Relaxed structures: Cmcm Fe3Al2Si4(001) on Fm-3m TaN(100)

5 cells of Fe3Al2Si4(001) on 12 of TaN(100), with [5-10] along [01-5]; the film is strained by +2.9% and +2.5% in the plane and −1.3% along its normal. The learned potential PET-MAD placed the film on the substrate, for up to three pairs of terminations. DFT then relaxed up to 6 Å on each side of the interface, with the rest of the substrate held and the rest of the film rigid, and the same atoms of each slab alone.

The strained slab of Cmcm Fe3Al2Si4(001) alone (30 Al, 45 Fe and 60 Si atoms), relaxed in r2SCAN+rVV10:
135
Lattice="6.2063 9.3095 0 -6.2063 9.3095 0 0 0 28" pbc="T T F"
Si 1.836 4.751 6.829
Si -4.37 6.613 6.83
Si 1.837 8.475 6.83
Si -4.37 10.337 6.829
Si 1.837 12.198 6.829
Al -2.594 4.751 7.482
Al 3.612 6.613 7.482
Al -2.594 8.476 7.482
Al 3.613 10.337 7.482
Al -2.594 12.199 7.482
Fe -0.093 1.028 8.03
Fe -0.093 4.751 8.03
Fe -0.093 8.475 8.03
Fe -0.093 12.199 8.03
Fe -0.093 15.922 8.03
Si -1.346 2.889 8.895
Si 1.113 2.889 8.919
Si -1.346 6.613 8.893
Si 1.113 6.613 8.919
Si -5.093 8.475 8.919
Si 4.86 8.475 8.894
Si -1.346 10.337 8.895
Si 1.114 10.336 8.919
Si -1.346 14.061 8.894
Si 1.113 14.06 8.919
Fe 2.503 4.751 9.089
Fe -3.703 6.613 9.088
Fe 2.503 8.475 9.089
Fe -3.703 10.337 9.089
Fe 2.503 12.199 9.089
Fe 0.021 1.023 10.332
Fe 0.021 4.747 10.332
Fe 0.021 8.471 10.332
Fe 0.021 12.195 10.332
Fe 0.021 15.918 10.332
Al -2.566 4.752 10.408
Al 3.641 6.614 10.408
Al -2.566 8.476 10.408
Al 3.641 10.338 10.408
Al -2.566 12.2 10.408
Si 2.11 4.753 11.375
Si -4.096 6.614 11.375
Si 2.11 8.476 11.375
Si -4.096 10.338 11.375
Si 2.111 12.2 11.375
Si 0.416 2.885 11.663
Si 0.416 6.608 11.663
Si 0.416 10.332 11.663
Si 0.416 14.056 11.663
Si 0.416 17.78 11.663
Al -1.11 4.738 12.619
Al -1.11 8.462 12.619
Al 5.096 10.324 12.619
Al -1.11 12.186 12.619
Al -1.11 15.91 12.619
Fe 2.499 6.621 12.773
Fe -3.707 8.483 12.773
Fe 2.499 10.345 12.773
Fe -3.707 12.207 12.773
Fe 2.499 14.069 12.773
Fe -0.027 2.877 14
Si 1.386 4.76 13.995
Si -2.409 6.594 14.005
Fe -0.027 6.601 14
Si 1.386 8.484 13.995
Si 3.797 8.456 14.005
Si -4.82 10.346 13.995
Si -2.409 10.317 14.005
Fe -0.027 10.325 14
Si 1.386 12.208 13.995
Si 3.797 12.179 14.005
Si -2.409 14.041 14.005
Fe -0.027 14.049 14
Si 1.386 15.932 13.995
Fe -0.027 17.773 14
Fe 2.497 6.617 15.228
Fe -3.709 8.479 15.228
Fe 2.497 10.341 15.228
Fe -3.709 12.203 15.228
Fe 2.497 14.065 15.228
Al -1.105 4.737 15.383
Al -1.105 8.461 15.383
Al 5.101 10.323 15.383
Al -1.105 12.185 15.383
Al -1.105 15.909 15.383
Si 0.399 2.884 16.325
Si 0.399 6.608 16.325
Si 0.399 10.332 16.325
Si 0.399 14.055 16.325
Si 0.399 17.779 16.325
Si 2.117 4.752 16.581
Si -4.09 6.613 16.581
Si 2.117 8.475 16.581
Si -4.09 10.337 16.581
Si 2.117 12.199 16.581
Al -2.577 4.752 17.542
Al 3.63 6.614 17.542
Al -2.577 8.476 17.542
Al 3.63 10.338 17.542
Al -2.577 12.2 17.542
Fe 0.022 1.023 17.644
Fe 0.022 4.747 17.644
Fe 0.022 8.47 17.644
Fe 0.022 12.194 17.644
Fe 0.022 15.918 17.644
Fe 2.536 4.752 18.87
Fe -3.67 6.614 18.87
Fe 2.536 8.476 18.87
Fe -3.67 10.338 18.87
Fe 2.536 12.199 18.87
Si -1.301 2.889 19
Si 1.143 2.889 19.045
Si -1.301 6.612 19
Si 1.143 6.613 19.045
Si -5.063 8.475 19.045
Si 4.906 8.474 19
Si -1.301 10.336 19
Si 1.143 10.336 19.045
Si -1.301 14.06 19
Si 1.143 14.06 19.045
Fe -0.054 1.028 19.974
Fe -0.054 4.752 19.974
Fe -0.054 8.475 19.974
Fe -0.054 12.199 19.974
Fe -0.054 15.923 19.974
Al -2.576 4.747 20.406
Al 3.63 6.609 20.406
Al -2.576 8.471 20.406
Al 3.63 10.333 20.406
Al -2.576 12.195 20.406
Si 1.894 4.739 21.089
Si -4.313 6.601 21.089
Si 1.894 8.463 21.089
Si -4.313 10.325 21.089
Si 1.894 12.187 21.089

The interface (30 Al, 45 Fe, 72 N, 60 Si and 72 Ta atoms), relaxed in r2SCAN+rVV10:
279
Lattice="6.2063 9.3095 0 -6.2063 9.3095 0 0 0 40.32" pbc="T T F"
N -0.277 3.003 6.534
N -3.381 6.106 6.534
N -0.277 6.106 6.534
N 2.826 6.106 6.534
N -3.381 9.209 6.534
N -0.277 9.209 6.534
N 2.826 9.209 6.534
N 5.929 9.209 6.534
N -3.381 12.312 6.534
N -0.277 12.312 6.534
N 2.826 12.312 6.534
N -0.277 15.415 6.534
Ta -1.831 4.551 6.896
Ta 1.272 4.551 6.896
Ta -4.934 7.654 6.896
Ta -1.831 7.654 6.896
Ta 1.272 7.654 6.896
Ta 4.376 7.654 6.896
Ta -4.934 10.757 6.896
Ta -1.831 10.757 6.896
Ta 1.272 10.757 6.896
Ta 4.376 10.757 6.896
Ta -1.831 13.86 6.896
Ta 1.272 13.86 6.896
Ta -0.238 3.025 8.821
Ta -3.341 6.128 8.821
Ta -0.238 6.128 8.821
Ta 2.865 6.128 8.821
Ta -3.341 9.231 8.821
Ta -0.238 9.231 8.821
Ta 2.865 9.231 8.821
Ta 5.969 9.231 8.821
Ta -3.341 12.334 8.821
Ta -0.238 12.334 8.821
Ta 2.865 12.334 8.821
Ta -0.238 15.437 8.821
N -1.789 4.579 9.072
N 1.314 4.58 9.072
N -4.892 7.683 9.072
N -1.789 7.683 9.072
N 1.314 7.683 9.072
N 4.418 7.683 9.072
N -4.892 10.786 9.072
N -1.789 10.786 9.072
N 1.314 10.786 9.072
N 4.418 10.786 9.072
N -1.789 13.889 9.072
N 1.314 13.889 9.072
N -0.301 3.011 11.076
N -3.404 6.114 11.076
N -0.301 6.114 11.076
N 2.802 6.114 11.076
N -3.404 9.217 11.076
N -0.301 9.217 11.076
N 2.802 9.217 11.076
N 5.905 9.217 11.076
N -3.404 12.32 11.076
N -0.301 12.32 11.076
N 2.802 12.32 11.076
N -0.301 15.423 11.076
Ta -1.844 4.565 11.287
Ta 1.259 4.565 11.287
Ta -4.947 7.668 11.287
Ta -1.844 7.668 11.287
Ta 1.259 7.668 11.287
Ta 4.362 7.668 11.287
Ta -4.947 10.771 11.287
Ta -1.844 10.771 11.287
Ta 1.259 10.771 11.287
Ta 4.362 10.771 11.287
Ta -1.844 13.874 11.287
Ta 1.259 13.874 11.287
Ta -0.042 0.168 13.276
Ta -0.023 3.288 13.256
Ta -3.141 6.39 13.276
Ta -0.045 6.403 13.254
Ta 3.096 6.369 13.275
Ta -3.137 9.505 13.259
Ta -0.006 9.485 13.276
Ta 3.068 9.488 13.288
Ta -3.116 12.58 13.283
Ta -0.051 12.597 13.259
Ta 3.105 12.571 13.27
Ta -0.015 15.707 13.272
N -1.586 4.831 13.534
N 1.527 4.826 13.516
N 1.54 7.918 13.54
N 1.532 11.042 13.518
N 1.531 14.117 13.524
N -4.692 7.94 13.585
N 4.615 7.929 13.559
N -1.606 7.952 13.572
N -4.698 11.034 13.558
N -1.582 11.014 13.571
N 4.629 11.021 13.581
N -1.58 14.146 13.566
N -0.138 12.46 15.445
N -0.036 3.302 15.512
N -3.178 6.276 15.548
N -0.174 6.371 15.457
N 6.114 9.41 15.544
N -3.178 9.465 15.537
N 3.016 9.464 15.543
N -0.024 15.623 15.543
N 3.095 6.33 15.569
N -0.011 9.408 15.564
N -3.199 12.535 15.602
N 3.064 12.558 15.56
Ta 1.412 4.9 15.737
Ta 1.382 14.008 15.735
Ta -1.595 4.758 15.811
Ta 1.463 7.781 15.771
Ta -4.654 7.871 15.824
Ta -1.632 7.876 15.814
Ta 4.59 7.87 15.82
Ta -1.623 10.934 15.826
Ta -4.865 10.952 15.761
Ta 4.627 11.009 15.839
Ta 1.462 11.051 15.758
Ta -1.573 14.031 15.813
Ta -0.142 2.959 17.841
N 1.587 4.748 17.781
Ta 0.067 6.241 17.796
N 1.605 7.898 17.794
Ta -0.218 9.473 17.85
N 1.612 11.05 17.789
Ta 0.058 12.671 17.807
N 1.594 14.162 17.768
N -1.646 4.711 17.896
Ta -3.113 6.441 17.888
N -4.857 8.078 17.948
N 4.445 8.054 17.94
Ta -3.228 9.434 17.894
N -4.75 10.901 17.888
N 4.474 10.88 17.946
Ta -2.985 12.639 17.897
Ta -0.2 15.932 17.854
N -1.59 11.068 18.048
N -1.634 14.287 17.961
N -1.547 7.888 18.054
Ta 2.985 6.296 18.673
Ta 2.975 9.483 18.662
Ta 3.007 12.695 18.66
Ta 6.072 9.458 18.901
Si 0.642 5.945 20.303
Si 0.643 13.028 20.299
Si 0.287 2.279 20.436
Si -3.618 5.562 20.433
Si 0.534 9.498 20.357
Si 2.597 4.114 20.452
Si -3.535 9.498 20.486
Si 0.26 16.706 20.473
Si 2.431 7.743 20.678
Si 2.442 11.243 20.67
Al -1.901 3.787 21.242
Al -1.918 7.526 21.272
Al 4.268 9.487 21.293
Al -1.911 11.455 21.279
Al -1.909 15.203 21.262
Fe -5.611 9.495 21.443
Fe 0.674 4.016 21.695
Fe 0.668 14.954 21.69
Fe 0.503 7.682 21.835
Fe 0.515 11.298 21.84
Si -4.419 7.583 22.721
Fe -3.121 9.489 22.745
Si -4.416 11.396 22.728
Fe -3.057 5.713 22.793
Si -0.681 5.715 22.76
Si -0.738 9.492 22.766
Fe -3.055 13.27 22.802
Si -0.68 13.263 22.763
Si -0.653 2.034 22.926
Si 1.767 5.822 22.873
Fe 3.169 7.665 22.874
Si 1.718 9.49 22.939
Fe 3.171 11.318 22.87
Si 1.771 13.159 22.869
Si -0.656 16.947 22.95
Fe -5.571 9.487 23.998
Fe 0.642 3.887 24.088
Fe 0.642 15.089 24.085
Al -1.962 3.908 24.207
Al -1.952 7.606 24.18
Fe 0.626 7.62 24.156
Al 4.226 9.497 24.235
Al -1.952 11.379 24.183
Fe 0.627 11.355 24.159
Al -1.965 15.073 24.213
Si -3.482 9.493 25.126
Si -3.478 5.766 25.154
Si 2.728 7.63 25.189
Si 2.729 11.359 25.188
Si -3.479 13.219 25.157
Si 1.036 2.035 25.429
Si 1.038 16.938 25.429
Si 1.028 5.758 25.461
Si 1.027 9.487 25.477
Si 1.029 13.216 25.46
Al -0.487 3.893 26.388
Al -0.487 7.617 26.388
Al 5.719 9.479 26.388
Al -0.487 11.341 26.388
Al -0.487 15.065 26.388
Fe 3.122 5.777 26.542
Fe -3.084 7.638 26.542
Fe 3.122 9.5 26.542
Fe -3.084 11.362 26.542
Fe 3.122 13.224 26.542
Fe 0.595 2.033 27.77
Si 2.009 3.916 27.765
Si -1.786 5.749 27.774
Fe 0.595 5.756 27.77
Si 2.009 7.639 27.765
Si 4.42 7.611 27.774
Si -4.197 9.501 27.765
Si -1.786 9.473 27.774
Fe 0.595 9.48 27.77
Si 4.42 11.335 27.774
Si 2.009 11.363 27.765
Si -1.786 13.197 27.774
Fe 0.595 13.204 27.77
Si 2.009 15.087 27.765
Fe 0.595 16.928 27.77
Fe 3.12 5.772 28.998
Fe -3.086 7.634 28.998
Fe 3.12 9.496 28.998
Fe -3.086 11.358 28.998
Fe 3.12 13.22 28.998
Al -0.482 3.893 29.152
Al -0.482 7.617 29.152
Al 5.724 9.478 29.152
Al -0.482 11.34 29.152
Al -0.482 15.064 29.152
Si 1.009 2.039 30.101
Si 1.009 5.763 30.101
Si 1.009 9.487 30.101
Si 1.009 13.211 30.101
Si 1.009 16.934 30.101
Si -3.489 5.769 30.364
Si 2.717 7.631 30.364
Si -3.489 9.493 30.364
Si 2.717 11.354 30.364
Si -3.489 13.216 30.364
Al -1.964 3.905 31.254
Al -1.964 7.629 31.254
Al 4.242 9.491 31.254
Al -1.964 11.352 31.254
Al -1.964 15.076 31.254
Fe 0.639 3.903 31.42
Fe 0.639 7.627 31.42
Fe -5.567 9.489 31.42
Fe 0.639 11.351 31.42
Fe 0.639 15.074 31.42
Fe -3.02 5.763 32.626
Fe 3.187 7.625 32.626
Fe -3.02 9.487 32.626
Fe 3.187 11.349 32.626
Fe -3.02 13.211 32.626
Si -0.607 2.041 32.681
Si -0.607 5.765 32.681
Si -0.607 9.489 32.681
Si -0.607 13.212 32.681
Si -0.607 16.936 32.681
Si 1.874 5.765 33.037
Si -4.332 7.627 33.037
Si 1.874 9.489 33.037
Si -4.332 11.35 33.037
Si 1.874 13.212 33.037
Fe 0.573 3.902 33.69
Fe 0.573 7.626 33.69
Fe -5.633 9.488 33.69
Fe 0.573 11.35 33.69
Fe 0.573 15.074 33.69
Al -1.875 3.899 33.934
Al -1.875 7.623 33.934
Al 4.331 9.485 33.934
Al -1.875 11.347 33.934
Al -1.875 15.07 33.934

The strained slab of Cmcm Fe3Al2Si4(001) alone (30 Al, 45 Fe and 60 Si atoms), relaxed in r2SCAN+rVV10:
135
Lattice="6.2063 9.3095 0 -6.2063 9.3095 0 0 0 26.88" pbc="T T F"
Si 0.36 1.81 6.682
Si -3.61 5.533 6.705
Si 0.36 5.534 6.682
Si 2.596 7.395 6.705
Si -3.61 9.257 6.705
Si 0.36 9.257 6.682
Si 2.596 11.119 6.705
Si -3.61 12.98 6.705
Si 0.36 12.981 6.682
Si 0.36 16.705 6.682
Al -2.042 3.671 7.519
Al -2.042 7.395 7.519
Al 4.165 9.257 7.519
Al -2.042 11.119 7.519
Al -2.042 14.842 7.519
Fe 0.531 3.672 7.816
Fe 0.531 7.396 7.816
Fe -5.676 9.257 7.816
Fe 0.531 11.119 7.816
Fe 0.531 14.843 7.816
Si 1.661 5.533 8.979
Si -4.545 7.395 8.979
Si 1.661 9.257 8.979
Si -4.545 11.119 8.979
Si 1.661 12.981 8.979
Si -0.803 1.809 9.124
Fe -3.222 5.533 9.063
Si -0.803 5.532 9.124
Fe 2.985 7.395 9.063
Fe -3.222 9.257 9.063
Si -0.803 9.256 9.124
Fe 2.985 11.119 9.063
Fe -3.222 12.981 9.063
Si -0.803 12.98 9.124
Si -0.803 16.704 9.124
Fe 0.465 3.668 10.249
Fe 0.465 7.391 10.249
Fe -5.741 9.253 10.249
Fe 0.465 11.115 10.249
Fe 0.465 14.839 10.249
Al -2.153 3.672 10.418
Al -2.153 7.396 10.418
Al 4.054 9.258 10.418
Al -2.153 11.12 10.418
Al -2.153 14.844 10.418
Si -3.649 5.535 11.367
Si 2.557 7.397 11.367
Si -3.649 9.259 11.367
Si 2.557 11.121 11.367
Si -3.649 12.983 11.367
Si 0.852 1.805 11.628
Si 0.852 5.529 11.628
Si 0.853 9.252 11.628
Si 0.852 12.976 11.628
Si 0.853 16.7 11.628
Al -0.671 3.658 12.581
Al -0.671 7.382 12.581
Al 5.535 9.244 12.581
Al -0.671 11.106 12.581
Al -0.671 14.83 12.581
Fe 2.938 5.541 12.734
Fe -3.268 7.403 12.734
Fe 2.938 9.265 12.734
Fe -3.268 11.127 12.734
Fe 2.938 12.989 12.734
Fe 0.412 1.797 13.962
Si 1.826 3.68 13.957
Si -1.97 5.514 13.966
Fe 0.412 5.521 13.962
Si 1.826 7.404 13.957
Si 4.237 7.375 13.966
Si -1.97 9.237 13.966
Fe 0.412 9.245 13.962
Si -4.381 9.266 13.957
Si 1.826 11.128 13.957
Si 4.237 11.099 13.966
Si -1.97 12.961 13.966
Fe 0.412 12.969 13.962
Si 1.826 14.852 13.957
Fe 0.412 16.693 13.962
Fe 2.937 5.537 15.19
Fe -3.27 7.399 15.19
Fe 2.937 9.261 15.19
Fe -3.27 11.123 15.19
Fe 2.937 12.985 15.19
Al -0.666 3.657 15.345
Al -0.666 7.381 15.345
Al 5.541 9.243 15.345
Al -0.666 11.105 15.345
Al -0.666 14.829 15.345
Si 0.825 1.804 16.294
Si 0.825 5.528 16.294
Si 0.825 9.252 16.294
Si 0.825 12.975 16.294
Si 0.825 16.699 16.294
Si -3.673 5.533 16.556
Si 2.534 7.395 16.556
Si -3.673 9.257 16.556
Si 2.534 11.119 16.556
Si -3.673 12.981 16.556
Al -2.148 3.669 17.446
Al -2.148 7.393 17.446
Al 4.058 9.255 17.446
Al -2.148 11.117 17.446
Al -2.148 14.841 17.446
Fe 0.455 3.668 17.613
Fe 0.455 7.391 17.613
Fe -5.751 9.253 17.613
Fe 0.455 11.115 17.613
Fe 0.455 14.839 17.613
Fe -3.203 5.528 18.818
Fe 3.003 7.39 18.818
Fe -3.203 9.252 18.818
Fe 3.003 11.114 18.818
Fe -3.203 12.976 18.818
Si -0.791 1.806 18.874
Si -0.791 5.53 18.874
Si -0.791 9.253 18.874
Si -0.791 12.977 18.874
Si -0.791 16.701 18.874
Si 1.69 5.529 19.229
Si -4.516 7.391 19.229
Si 1.69 9.253 19.229
Si -4.516 11.115 19.229
Si 1.69 12.977 19.229
Fe 0.39 3.667 19.882
Fe 0.39 7.391 19.882
Fe -5.817 9.253 19.882
Fe 0.39 11.115 19.882
Fe 0.39 14.839 19.882
Al -2.058 3.664 20.126
Al -2.058 7.387 20.126
Al 4.148 9.249 20.126
Al -2.058 11.111 20.126
Al -2.058 14.835 20.126
